Relaxed structures from a DFT study of Ruddlesden-Popper Sr2HfO4; (001) film at +2% biaxial strain

They can include metastable forms, forms that only their symmetry keeps from distorting, and reference structures, such as a clean host or a free molecule. Many lattices were held, and may come from another functional. Learned potentials proposed many of the starting structures, and made any amorphous part.

A crystal, started in the Ruddlesden–Popper n = 1 structure (Sr2HfO4), relaxed in PBEsol while clamped as a (001) film:
{"group": "P4_2/ncm", "origin": 2, "cell": {"a": 5.93, "c": 12.258}, "sites": [["Hf", "4c", 0, 0, 0.5], ["O", "4a", 0.25, 0.75, 0], ["O", "4e", 0.25, 0.25, 0.0295], ["O", "8i", 0.0529, 0.0529, 0.3351], ["Sr", "8i", 0.0203, 0.0203, 0.8529]]}

A crystal, started in the Ruddlesden–Popper n = 1 structure (Sr2HfO4), relaxed in r2SCAN+rVV10 while clamped as a (001) film:
{"group": "P4_2/ncm", "origin": 2, "cell": {"a": 5.918, "c": 12.349}, "sites": [["Hf", "4c", 0, 0, 0.5], ["O", "4a", 0.25, 0.75, 0], ["O", "4e", 0.25, 0.25, 0.0277], ["O", "8i", 0.0492, 0.0492, 0.3356], ["Sr", "8i", 0.0178, 0.0178, 0.8529]]}

A crystal, started in the Ruddlesden–Popper n = 1 structure (Sr2HfO4), relaxed in LDA while clamped as a (001) film:
{"group": "P4_2/ncm", "origin": 2, "cell": {"a": 5.881, "c": 12.121}, "sites": [["Hf", "4c", 0, 0, 0.5], ["O", "4a", 0.25, 0.75, 0], ["O", "4e", 0.25, 0.25, 0.0303], ["O", "8i", 0.0545, 0.0545, 0.3346], ["Sr", "8i", 0.0201, 0.0201, 0.8532]]}

A crystal, started in the Ruddlesden–Popper n = 1 structure (Sr2HfO4), loosely relaxed in PBEsol while clamped as a (001) film:
{"group": "C2/c", "cell": {"a": 5.93, "b": 12.322, "c": 5.93, "beta": 90.0}, "sites": [["Hf", "4d", 0.25, 0.25, 0.5], ["O", "4e", 0, 0.223, 0.25], ["O", "4e", 0, 0.2593, 0.75], ["O", "8f", 0.2158, 0.4143, 0.4377], ["Sr", "8f", 0.2301, 0.3966, 0.0183]]}
